Relaxed surfaces of HfZrO4 (P21)

Miller indices refer to the conventional cell with roughly a = 5.1 Å, b = 5.2 Å, c = 5.3 Å, beta = 99.5°. A slab's termination, or an adsorbate's site, needn't be the most stable one. Unless it was free, the lattice is the bulk crystal's, which may come from another functional.

A (11-1) slab (8 Hf, 32 O and 8 Zr atoms), relaxed in r2SCAN with the first 21 atoms held:
48
Lattice="6.7556 0 0 3.2402 6.553 0 0 0 26.9658" pbc="T T F"
O 3.869 0.675 11.054
O 2.611 4.087 11.232
Zr 9.107 6.308 11.562
O 6.052 1.797 11.703
Hf 4.11 2.684 11.827
Zr 7.369 3.356 11.987
O 5.406 4.262 12.085
Hf 5.61 6.286 12.252
O 2.127 1.94 12.578
O 7.594 5.366 12.774
O 3.669 6.173 13.141
O 4.315 2.316 13.824
O 7.11 3.093 14.216
O 5.851 6.506 14.394
Zr 2.351 2.173 14.724
O 2.536 4.215 14.865
Hf 7.351 5.103 14.989
Zr 3.854 5.775 15.149
O 5.406 0.128 15.247
Hf 5.61 2.152 15.415
O 5.367 4.359 15.741
O 7.724 3.996 7.523
O 5.984 1.614 8.049
O 3.925 4.84 7.972
Zr 5.967 3.882 8.383
O 6.086 6.013 8.422
Hf 0.853 0.233 8.674
O 2.222 1.835 8.656
Zr 4.18 0.948 8.936
Hf 2.346 3.881 8.966
O 8.878 6.047 9.467
O 4.331 2.913 9.654
O 7.156 3.766 9.998
O 4.34 6.526 10.636
O 0.836 1.252 15.959
O 3.644 1.949 16.336
O 7.585 4.744 16.972
O 3.619 5.557 17.321
O 5.844 2.407 17.517
Hf 0.544 0.973 18.031
Zr 5.638 4.588 18.046
Zr 3.866 1.688 18.321
O 2.467 0.107 18.358
O 1.853 2.497 18.504
Hf 8.779 4.606 18.56
O 5.538 0.275 18.944
O 4.014 3.641 19.025
O 7.018 4.505 19.455

A (10-1) slab (6 Hf, 24 O and 6 Zr atoms), relaxed in r2SCAN:
36
Lattice="5.2051 0 0 0 6.7556 0 0 0 26.7636" pbc="T T F"
O 5.144 2.537 7.784
O 1.287 5.667 8.403
Hf 0.197 0.797 8.729
O 4.023 5.974 8.689
Zr 5.199 4.22 8.857
O 2.062 1.079 9.451
Zr 2.519 5.778 10.157
O 1.438 3.8 10.286
O 4.718 1.584 10.362
O 3.908 4.12 10.518
Hf 2.81 2.27 10.903
O 0.638 5.957 11.237
O 3.117 0.212 11.698
Hf 0.226 4.059 12.206
O 1.291 2.168 12.328
Zr 5.012 0.596 12.501
O 3.941 2.606 12.669
O 1.899 4.373 13.342
O 4.502 5.348 13.422
O 1.338 0.359 14.095
Zr 2.41 2.37 14.262
O 3.893 0.797 14.436
Hf 2.829 5.662 14.558
O 0.514 2.753 15.066
O 3.241 3.764 15.526
Hf 0.207 0.695 15.86
O 1.306 5.601 16.246
O 2.116 1.382 16.402
O 4.04 5.921 16.478
Zr 5.121 3.943 16.607
O 4.664 1.886 17.313
Zr 2.597 5.501 17.906
Hf 2.799 2.169 18.034
O 1.42 3.747 18.075
O 3.889 4.054 18.361
O 2.541 0.428 18.98

A (111) slab (8 Hf, 32 O and 8 Zr atoms), relaxed in r2SCAN with the first 20 atoms held:
48
Lattice="7.3103 0 0 -3.0962 6.7611 0 0 0 25.8793" pbc="T T F"
O 3.627 2.579 10.804
O -0.256 1.507 10.995
Zr 1.645 2.487 11.362
Zr 5.54 2.972 11.446
Hf 0.408 5.673 11.599
Hf 4.302 6.16 11.684
O 1.996 0.36 12.042
O 2.314 6.082 12.207
O 0.105 3.711 12.467
O 4.541 4.414 12.715
O 5.076 1.934 13.165
O 2.244 2.635 13.428
O 0.023 0.269 13.636
O 0.354 5.958 13.828
Zr 5.351 0.177 14.195
Zr 1.935 0.662 14.278
Hf 4.114 3.363 14.431
Hf 0.698 3.85 14.516
O 2.606 4.812 14.874
O -1.291 3.772 15.039
O -2.395 6.562 7.577
O 5.129 0.516 7.869
O -0.059 4.736 7.912
O 3.447 3.838 8.116
Zr -2.036 4.87 8.516
Zr 1.695 5.283 8.594
Hf -0.276 1.051 8.802
Hf 3.721 1.811 8.88
O 1.662 1.76 9.242
O 5.639 2.675 9.204
O 3.66 6.025 9.71
O 0.71 6.719 9.886
O 1.399 4.27 10.365
O -1.489 4.951 10.585
O 3.834 1.396 15.31
O 0.906 2.071 15.506
O -1.483 6.395 16
O 5.999 0.325 16.18
O 0.667 4.562 16.591
O 4.031 3.634 16.677
Zr -1.379 4.522 17.012
Zr 2.602 5.287 17.104
Hf 0.64 1.057 17.256
Hf 4.364 1.485 17.334
O -1.099 2.46 17.765
O 2.401 1.614 17.931
O 4.517 5.84 18.017
O 1.583 6.529 18.276

A (102) slab (10 Hf, 40 O and 10 Zr atoms), relaxed in r2SCAN:
60
Lattice="5.2051 0 0 0 12.3058 0 0 0 24.8845" pbc="T T F"
O 0.934 11.466 7.317
O 1.663 5.309 7.355
Zr 2.235 0.581 7.889
O 1.235 2.387 7.936
Hf 0.365 6.708 7.922
O 1.381 8.51 7.923
O 4.076 8.311 8.249
O 3.753 2.19 8.258
Hf 2.613 3.948 8.495
Zr 0.002 10.099 8.473
O 4.216 5.345 8.621
O 3.573 11.497 8.625
O 1.526 0.564 9.725
Hf 0.063 2.15 9.693
O 1.052 6.719 9.74
Zr 2.549 8.294 9.685
O 1.265 3.932 10.029
O 1.358 10.083 10.024
O 3.807 3.612 10.48
O 4.02 9.774 10.477
Zr 4.942 5.388 10.734
Hf 2.869 11.541 10.7
O 4.188 0.754 10.805
O 3.584 6.88 10.833
O 0.838 2.219 11.794
O 1.747 8.365 11.819
Hf 0.265 9.706 12.05
Zr 2.339 3.557 12.061
O 1.34 11.573 12.211
O 1.273 5.428 12.258
O 3.875 11.284 12.627
O 3.943 5.138 12.673
Zr 4.941 0.849 12.823
Hf 2.868 7.006 12.835
O 3.441 2.187 13.091
O 4.349 8.346 13.066
O 1.585 3.652 14.08
O 0.982 9.832 14.051
Hf 0.267 5.171 14.185
Zr 2.34 11.323 14.15
O 1.204 0.794 14.404
O 1.418 6.938 14.407
O 3.868 0.474 14.855
O 3.961 6.628 14.86
O 3.654 9.993 15.144
Hf 2.665 2.256 15.192
O 4.128 3.841 15.16
Zr 5.152 8.417 15.199
O 0.97 5.215 16.26
O 1.613 11.366 16.263
Hf 0.011 0.457 16.389
Zr 2.604 6.613 16.411
O 1.15 2.216 16.627
O 1.473 8.4 16.635
O 3.837 2.019 16.948
Zr 4.838 3.825 16.995
O 3.983 8.202 16.961
Hf 2.968 10.003 16.963
O 4.265 11.403 17.53
O 3.537 5.245 17.568
